Relaxed structures from a DFT study of these cases:
- Ni (Fm-3m)
- pseudomorphic Ni on fcc Co(100)

They can include metastable forms and reference structures, such as a clean host or a free molecule. Learned potentials proposed many of the starting structures, and made any amorphous part.

Whole layers (Co9Ni, net moment 17.5 μB), relaxed in r2SCAN+rVV10 with the first 2 atoms held:
10
Lattice="2.4772 0 0 0 2.4772 0 0 0 36" pbc="T T F"
Co 0 0 2
Co 1.239 1.239 3.752
Co 0 0 5.507
Co 1.239 1.239 7.26
Co 0 0 9.01
Co 1.239 1.239 10.761
Co 0 0 12.513
Co 1.239 1.239 14.258
Co 0 0 16.043
Ni 1.239 1.239 17.702

Whole layers (Co9Ni, net moment 15.5 μB), relaxed in PBEsol with the first 2 atoms held:
10
Lattice="2.4512 0 0 0 2.4512 0 0 0 35.6227" pbc="T T F"
Co 0 0 1.979
Co 1.226 1.226 3.712
Co 0 0 5.453
Co 1.226 1.226 7.183
Co 0 0 8.919
Co 1.226 1.226 10.649
Co 0 0 12.389
Co 1.226 1.226 14.109
Co 0 0 15.86
Ni 1.226 1.226 17.516

Whole layers (Co9Ni, net moment 15.6 μB), relaxed in rev-vdW-DF2 with the first 2 atoms held:
10
Lattice="2.473 0 0 0 2.473 0 0 0 35.9384" pbc="T T F"
Co 0 0 1.997
Co 1.236 1.236 3.745
Co 0 0 5.501
Co 1.236 1.236 7.246
Co 0 0 8.997
Co 1.236 1.236 10.742
Co 0 0 12.497
Co 1.236 1.236 14.233
Co 0 0 15.997
Ni 1.236 1.236 17.675

Whole layers (Co9Ni, net moment 16.2 μB), relaxed in RPBE with the first 2 atoms held:
10
Lattice="2.5149 0 0 0 2.5149 0 0 0 36.5476" pbc="T T F"
Co 0 0 2.03
Co 1.257 1.257 3.809
Co 0 0 5.595
Co 1.257 1.257 7.371
Co 0 0 9.151
Co 1.257 1.257 10.924
Co 0 0 12.71
Co 1.257 1.257 14.471
Co 0 0 16.269
Ni 1.257 1.257 17.964

Whole layers (Co9Ni2, net moment 18.1 μB), relaxed in r2SCAN+rVV10 with the first 2 atoms held:
11
Lattice="2.4772 0 0 0 2.4772 0 0 0 36" pbc="T T F"
Co 0 0 2
Co 1.239 1.239 3.752
Co 0 0 5.506
Co 1.239 1.239 7.26
Co 0 0 9.01
Co 1.239 1.239 10.76
Co 0 0 12.514
Co 1.239 1.239 14.264
Co 0 0 15.984
Ni 1.239 1.239 17.744
Ni 0 0 19.407

Whole layers (Co9Ni2, net moment 16.1 μB), relaxed in PBEsol with the first 2 atoms held:
11
Lattice="2.4512 0 0 0 2.4512 0 0 0 35.6227" pbc="T T F"
Co 0 0 1.979
Co 1.226 1.226 3.712
Co 0 0 5.454
Co 1.226 1.226 7.185
Co 0 0 8.92
Co 1.226 1.226 10.654
Co 0 0 12.389
Co 1.226 1.226 14.125
Co 0 0 15.843
Ni 1.226 1.226 17.592
Ni 0 0 19.279

Whole layers (Co9Ni2, net moment 16.2 μB), relaxed in rev-vdW-DF2 with the first 2 atoms held:
11
Lattice="2.473 0 0 0 2.473 0 0 0 35.9384" pbc="T T F"
Co 0 0 1.997
Co 1.236 1.236 3.745
Co 0 0 5.502
Co 1.236 1.236 7.248
Co 0 0 8.998
Co 1.236 1.236 10.747
Co 0 0 12.497
Co 1.236 1.236 14.248
Co 0 0 15.98
Ni 1.236 1.236 17.747
Ni 0 0 19.457

Whole layers (Co9Ni2, net moment 16.9 μB), relaxed in RPBE with the first 2 atoms held:
11
Lattice="2.5149 0 0 0 2.5149 0 0 0 36.5476" pbc="T T F"
Co 0 0 2.03
Co 1.257 1.257 3.809
Co 0 0 5.595
Co 1.257 1.257 7.372
Co 0 0 9.149
Co 1.257 1.257 10.926
Co 0 0 12.705
Co 1.257 1.257 14.484
Co 0 0 16.241
Ni 1.257 1.257 18.038
Ni 0 0 19.766

Whole layers (Co9Ni3, net moment 18.9 μB), relaxed in r2SCAN+rVV10 with the first 2 atoms held:
12
Lattice="2.4772 0 0 0 2.4772 0 0 0 36" pbc="T T F"
Co 0 0 2
Co 1.239 1.239 3.752
Co 0 0 5.506
Co 1.239 1.239 7.261
Co 0 0 9.011
Co 1.239 1.239 10.762
Co 0 0 12.515
Co 1.239 1.239 14.267
Co 0 0 15.999
Ni 1.239 1.239 17.726
Ni 0 0 19.476
Ni 1.239 1.239 21.116

Whole layers (Co9Ni3, net moment 16.7 μB), relaxed in PBEsol with the first 2 atoms held:
12
Lattice="2.4512 0 0 0 2.4512 0 0 0 35.6227" pbc="T T F"
Co 0 0 1.979
Co 1.226 1.226 3.712
Co 0 0 5.452
Co 1.226 1.226 7.182
Co 0 0 8.916
Co 1.226 1.226 10.648
Co 0 0 12.384
Co 1.226 1.226 14.115
Co 0 0 15.839
Ni 1.226 1.226 17.57
Ni 0 0 19.332
Ni 1.226 1.226 20.995

Whole layers (Co9Ni3, net moment 16.8 μB), relaxed in rev-vdW-DF2 with the first 2 atoms held:
12
Lattice="2.473 0 0 0 2.473 0 0 0 35.9384" pbc="T T F"
Co 0 0 1.997
Co 1.236 1.236 3.745
Co 0 0 5.502
Co 1.236 1.236 7.248
Co 0 0 8.998
Co 1.236 1.236 10.746
Co 0 0 12.498
Co 1.236 1.236 14.244
Co 0 0 15.985
Ni 1.236 1.236 17.733
Ni 0 0 19.514
Ni 1.237 1.237 21.202

Whole layers (Co9Ni3, net moment 17.6 μB), relaxed in RPBE with the first 2 atoms held:
12
Lattice="2.5149 0 0 0 2.5149 0 0 0 36.5476" pbc="T T F"
Co 0 0 2.03
Co 1.257 1.257 3.809
Co 0 0 5.595
Co 1.257 1.257 7.372
Co 0 0 9.149
Co 1.257 1.257 10.926
Co 0 0 12.707
Co 1.257 1.257 14.48
Co 0 0 16.249
Ni 1.257 1.257 18.024
Ni 0 0 19.835
Ni 1.257 1.257 21.54

Whole layers (Co9Ni, net moment 17.6 μB), relaxed in r2SCAN+rVV10 with the first 2 atoms held:
10
Lattice="2.4772 0 0 0 2.4772 0 0 0 36" pbc="T T F"
Co 0 0 2
Co 1.239 1.239 3.752
Co 0 0 5.506
Co 1.239 1.239 7.26
Co 0 0 9.008
Co 1.239 1.239 10.763
Co 0 0 12.511
Co 1.239 1.239 14.261
Ni 0 0 16.026
Co 1.239 1.239 17.729

Whole layers (Co9Ni, net moment 15.6 μB), relaxed in PBEsol with the first 2 atoms held:
10
Lattice="2.4512 0 0 0 2.4512 0 0 0 35.6227" pbc="T T F"
Co 0 0 1.979
Co 1.226 1.226 3.712
Co 0 0 5.454
Co 1.226 1.226 7.183
Co 0 0 8.919
Co 1.226 1.226 10.648
Co 0 0 12.389
Co 1.226 1.226 14.095
Ni 0 0 15.873
Co 1.226 1.226 17.572

Whole layers (Co9Ni, net moment 15.7 μB), relaxed in rev-vdW-DF2 with the first 2 atoms held:
10
Lattice="2.473 0 0 0 2.473 0 0 0 35.9384" pbc="T T F"
Co 0 0 1.997
Co 1.236 1.236 3.745
Co 0 0 5.503
Co 1.236 1.236 7.248
Co 0 0 9
Co 1.236 1.236 10.744
Co 0 0 12.501
Co 1.236 1.236 14.222
Ni 0 0 16.017
Co 1.236 1.236 17.739

Whole layers (Co9Ni, net moment 16.4 μB), relaxed in RPBE with the first 2 atoms held:
10
Lattice="2.5149 0 0 0 2.5149 0 0 0 36.5476" pbc="T T F"
Co 0 0 2.03
Co 1.257 1.257 3.809
Co 0 0 5.596
Co 1.257 1.257 7.373
Co 0 0 9.152
Co 1.257 1.257 10.928
Co 0 0 12.71
Co 1.257 1.257 14.461
Ni 0 0 16.289
Co 1.257 1.257 18.032
